Relaxed surfaces of TiIrSbO6 (P42nm)

Miller indices refer to the conventional cell with roughly a = 4.7 Å, c = 9.2 Å. A slab's termination, or an adsorbate's site, needn't be the most stable one. Unless it was free, the lattice is the bulk crystal's, which may come from another functional.

A (110) slab (8 Ir, 48 O, 8 Sb and 8 Ti atoms), relaxed in r2SCAN:
72
Lattice="6.5835 0 0 0 9.178 0 0 0 27.1891" pbc="T T F"
O 0 3.047 7.356
O 0 6.068 7.389
O 0 9.17 7.384
Ti 0 4.593 8.372
O 2.04 4.548 8.517
O 4.543 4.548 8.517
O 2.044 1.411 8.631
O 4.54 1.411 8.631
Sb 0 1.526 8.555
Ir 0 7.635 8.638
O 2.025 7.703 8.596
O 4.559 7.703 8.596
Ir 3.292 3.032 8.736
Sb 3.292 6.118 8.664
Ti 3.292 0.025 8.907
O 0 3.003 9.888
O 0 5.973 9.891
O 0 0.015 9.963
O 3.292 5.997 10.615
O 3.292 2.993 10.707
O 3.292 9.132 10.744
Sb 0 6.052 11.835
Ir 0 2.979 11.9
O 1.304 4.545 11.908
O 5.279 4.545 11.908
O 1.252 7.597 11.939
O 5.331 7.597 11.939
Ti 0 9.157 11.865
O 1.319 1.402 11.982
O 5.264 1.402 11.982
Ti 3.292 4.626 11.996
Ir 3.292 7.544 11.986
Sb 3.292 1.494 12.054
O 3.292 3.073 13.217
O 3.292 5.976 13.314
O 3.292 9.116 13.27
O 0 5.976 13.875
O 0 9.116 13.919
O 0 3.073 13.972
Sb 0 1.494 15.135
O 1.973 1.402 15.207
O 4.611 1.402 15.207
Ti 0 4.626 15.193
Ir 0 7.544 15.203
Ir 3.292 2.979 15.289
O 1.988 4.545 15.281
O 4.596 4.545 15.281
O 2.04 7.597 15.25
O 4.544 7.597 15.25
Ti 3.292 9.157 15.324
Sb 3.292 6.052 15.354
O 0 9.132 16.445
O 0 2.993 16.482
O 0 5.997 16.574
O 3.292 0.015 17.226
O 3.292 3.003 17.301
O 3.292 5.973 17.298
Ti 0 0.025 18.282
Ir 0 3.032 18.453
Sb 0 6.118 18.526
O 1.248 1.411 18.558
O 5.335 1.411 18.558
Sb 3.292 1.526 18.634
Ir 3.292 7.635 18.551
O 1.267 7.703 18.593
O 5.316 7.703 18.593
O 1.251 4.548 18.672
O 5.332 4.548 18.672
Ti 3.292 4.593 18.817
O 3.292 3.047 19.833
O 3.292 6.068 19.8
O 3.292 9.17 19.805

A (110) slab (8 Ir, 48 O, 8 Sb and 8 Ti atoms), relaxed in r2SCAN:
72
Lattice="6.5835 0 0 0 9.178 0 0 0 27.1891" pbc="T T F"
O 0 3.031 7.355
O 0 6.07 7.445
O 0 9.142 7.399
Ti 0 4.559 8.405
Sb 3.292 6.076 8.531
O 2.034 1.388 8.609
O 4.55 1.388 8.609
Sb 0 1.522 8.561
O 2.015 4.483 8.606
O 4.569 4.483 8.606
Ir 0 7.65 8.665
O 1.994 7.739 8.657
O 4.59 7.739 8.657
Ir 3.292 2.978 8.765
Ti 3.292 9.162 8.931
O 0 2.997 9.905
O 0 6.011 9.905
O 0 0.034 9.975
O 3.292 6.016 10.559
O 3.292 3.001 10.725
O 3.292 9.158 10.765
Sb 0 6.064 11.85
Ir 0 2.994 11.909
O 1.302 4.558 11.901
O 5.282 4.558 11.901
Ti 3.292 4.679 11.931
O 1.254 7.608 11.943
O 5.33 7.608 11.943
Ti 0 9.162 11.884
O 1.314 1.414 12.003
O 5.27 1.414 12.003
Ir 3.292 7.544 11.972
Sb 3.292 1.515 12.082
O 3.292 3.099 13.221
O 3.292 5.982 13.301
O 3.292 9.111 13.27
O 0 5.982 13.888
O 0 9.111 13.919
O 0 3.099 13.968
Sb 0 1.515 15.107
O 1.978 1.414 15.186
O 4.605 1.414 15.186
Ir 0 7.544 15.217
O 2.038 7.608 15.246
O 4.545 7.608 15.246
Ir 3.292 2.994 15.28
O 1.99 4.558 15.288
O 4.593 4.558 15.288
Ti 0 4.679 15.258
Sb 3.292 6.064 15.339
Ti 3.292 9.162 15.305
O 0 9.158 16.424
O 0 3.001 16.464
O 0 6.016 16.63
O 3.292 0.034 17.214
O 3.292 2.997 17.284
O 3.292 6.011 17.285
Ti 0 9.162 18.258
Ir 0 2.978 18.424
Ir 3.292 7.65 18.524
O 1.298 7.739 18.533
O 5.285 7.739 18.533
O 1.258 1.388 18.58
O 5.326 1.388 18.58
Sb 3.292 1.522 18.628
O 1.277 4.483 18.583
O 5.307 4.483 18.583
Sb 0 6.076 18.658
Ti 3.292 4.559 18.784
O 3.292 6.07 19.744
O 3.292 3.031 19.834
O 3.292 9.142 19.79

A (111) slab (8 Ir, 48 O, 8 Sb and 8 Ti atoms), relaxed in r2SCAN with the first 27 atoms held:
72
Lattice="6.5835 0 0 3.2918 9.7505 0 0 0 27.5059" pbc="T T F"
O 3.292 6.834 11.529
Sb 6.584 3.505 11.706
O 3.292 0.214 11.856
Ir 3.292 4.921 12.214
O 5.331 4.956 12.227
O 7.836 4.956 12.227
O 3.292 9.699 12.598
Ti 6.584 6.418 12.751
O 3.292 2.987 12.909
O 5.277 7.748 13.228
O 7.89 7.748 13.228
Sb 3.292 7.824 13.255
O 6.584 2.758 13.547
Ir 6.584 9.241 13.764
O 3.292 5.962 13.959
O 2.001 0.967 14.293
O 4.583 0.967 14.293
Ti 6.584 0.987 14.3
O 6.584 5.722 14.627
Sb 3.292 2.393 14.805
O 3.292 8.853 14.955
O 2.04 3.845 15.325
O 4.544 3.845 15.325
Ir 6.584 3.81 15.313
O 6.584 8.587 15.696
Ti 3.292 5.306 15.849
O 6.584 1.875 16.007
O 1.686 2.443 7.102
O 4.898 2.443 7.102
O 6.584 4.811 7.587
Ir 3.292 1.958 7.803
Ti 6.584 2.974 7.958
O 6.584 7.861 8.442
Sb 3.292 4.674 8.544
O 6.584 1.458 8.944
Ir 6.584 5.998 9.148
O 4.58 6.161 9.165
O 8.587 6.161 9.165
O 3.292 1.062 9.456
O 6.584 4.026 9.785
Ti 3.292 7.455 9.803
O 4.551 8.906 10.063
Sb 6.584 8.874 10.09
O 8.616 8.906 10.063
O 3.292 3.89 10.399
Ir 6.584 0.647 10.668
O 6.584 7.066 10.904
O 1.314 2.069 11.255
Ti 3.292 2.092 11.268
O 5.27 2.069 11.255
O 4.587 6.621 16.324
O 8.58 6.621 16.324
Sb 6.584 6.781 16.348
O 3.292 1.593 16.668
Ir 3.292 8.088 16.939
O 6.584 4.892 17.041
O 4.539 9.542 17.54
O 8.628 9.542 17.54
O 3.292 4.532 17.616
Ti 6.584 9.524 17.687
Sb 6.584 1.305 17.869
O 6.584 7.713 18.041
Ir 3.292 2.649 18.411
O 1.26 2.704 18.492
O 5.324 2.704 18.492
O 3.292 7.373 18.828
Ti 6.584 4.402 18.86
O 3.292 0.783 19.135
Sb 3.292 5.505 19.298
O 5.248 5.355 19.57
O 7.919 5.355 19.57
O 3.292 3.641 20.069

A (210) slab (10 Ir, 60 O, 10 Sb and 10 Ti atoms), relaxed in r2SCAN with the first 36 atoms held:
90
Lattice="9.178 0 0 0 10.4094 0 0 0 25.7216" pbc="T T F"
Sb 1.495 1.041 10.886
Ti 4.59 1.041 10.886
Ir 7.589 1.041 10.886
O 1.414 2.924 11.514
O 4.569 2.939 11.519
O 7.627 2.976 11.531
O 6.003 7.7 11.728
O 9.158 7.695 11.743
O 3.038 7.683 11.78
Ti 0.001 4.164 11.927
Ir 3 4.164 11.927
Sb 6.084 4.164 11.927
O 3.038 0.645 12.074
O 6.003 0.628 12.126
O 9.158 0.633 12.111
O 1.414 5.404 12.34
O 4.569 5.388 12.335
O 7.627 5.352 12.323
Sb 1.495 7.287 12.968
Ti 4.59 7.287 12.968
Ir 7.589 7.287 12.968
O 1.414 9.17 13.596
O 4.569 9.185 13.601
O 7.627 9.222 13.613
O 6.003 3.536 13.81
O 9.158 3.531 13.825
O 3.038 3.519 13.862
Ti 0.001 0 14.009
Ir 3 0 14.009
Sb 6.084 0 14.009
O 3.038 6.891 14.156
O 6.003 6.873 14.208
O 9.158 6.878 14.193
O 1.414 1.24 14.422
O 4.569 1.225 14.417
O 7.627 1.188 14.405
O 4.593 1.034 7.136
O 7.703 1.098 7.147
O 1.476 0.918 7.333
O 3.025 5.602 7.613
O 9.083 5.6 7.65
O 6.049 5.724 7.738
Ti 0.09 1.864 7.846
Ir 3.091 2.078 7.793
Sb 6.15 2.097 7.773
O 1.409 3.283 8.087
O 4.592 3.354 8.083
O 7.626 3.369 8.173
Ti 4.551 5.302 8.615
Sb 1.5 5.184 8.732
Ir 7.621 5.206 8.858
O 1.377 7.168 9.332
O 4.404 7.07 9.543
O 7.745 7.077 9.488
O 6.016 1.382 9.605
O 9.146 1.446 9.687
O 3.016 1.52 9.673
Sb 6.001 8.33 9.704
Ir 2.91 8.32 9.941
O 2.985 4.771 10.028
Ti 9.098 8.271 9.999
O 0.014 4.762 10.06
O 6.022 4.81 10.053
O 1.378 9.618 10.124
O 7.747 9.565 10.221
O 4.428 9.6 10.323
Ir 7.619 3.127 15.02
Sb 1.512 3.114 15.121
Ti 4.548 3.052 15.26
O 4.406 5.031 15.58
O 7.782 4.998 15.643
O 1.359 5.009 15.868
Ti 9.076 6.299 15.942
O 0.02 9.811 15.861
O 3.015 9.846 15.9
O 6.008 9.829 15.904
Ir 2.881 6.284 16.01
O 9.097 2.687 16.214
O 6.039 2.833 16.219
Sb 5.965 6.097 16.238
O 3.022 2.701 16.269
O 4.428 7.506 16.446
O 7.847 7.556 16.546
O 1.384 7.416 16.746
Ir 7.651 9.387 17.068
Ti 4.605 9.179 17.218
Sb 1.537 9.349 17.16
O 6.049 9.076 18.233
O 3.09 9.287 18.321
O 9.137 9.349 18.334

A (100) slab (6 Ir, 36 O, 6 Sb and 6 Ti atoms), relaxed in r2SCAN:
54
Lattice="4.6552 0 0 0 9.178 0 0 0 28.1864" pbc="T T F"
O 0.653 4.575 7.241
O 0.707 7.693 7.275
O 0.835 1.472 7.396
Sb 0 6.153 8.242
Ti 0.278 0.049 8.255
Ir 0.022 3.086 8.321
O 3.667 7.637 9.106
O 3.754 1.397 9.158
O 3.654 4.589 9.153
O 1.375 6.008 9.644
O 1.395 3.006 9.739
O 1.475 9.126 9.707
Sb 2.411 1.479 10.579
Ti 2.328 4.623 10.6
Ir 2.344 7.548 10.601
O 3.227 3.051 11.456
O 3.275 5.984 11.542
O 3.282 9.118 11.507
O 0.98 1.387 11.99
O 0.927 4.566 12.017
O 0.911 7.594 12.076
Ir 0.027 2.98 12.909
Ti 0.044 9.16 12.907
Sb 0.019 6.066 12.963
O 3.759 1.388 13.83
O 3.766 4.535 13.841
O 3.788 7.607 13.834
O 1.438 9.124 14.345
O 1.46 3.018 14.352
O 1.431 5.977 14.356
Sb 2.346 1.477 15.224
Ti 2.372 4.571 15.279
Ir 2.355 7.569 15.277
O 3.238 3.005 16.11
O 3.308 5.976 16.197
O 3.255 9.155 16.169
O 0.947 1.395 16.644
O 0.954 4.529 16.68
O 0.9 7.64 16.73
Ti 0 0.034 17.586
Ir 0.017 2.959 17.585
Sb 0.084 6.068 17.607
O 3.723 7.595 18.447
O 3.702 1.419 18.543
O 3.802 4.537 18.48
O 1.327 0 19.033
O 1.426 5.986 19.028
O 1.339 3.048 19.08
Sb 2.327 1.564 19.944
Ti 2.606 4.638 19.932
Ir 2.35 7.675 19.865
O 3.162 6.061 20.79
O 3.035 3.104 20.912
O 2.981 9.164 20.945
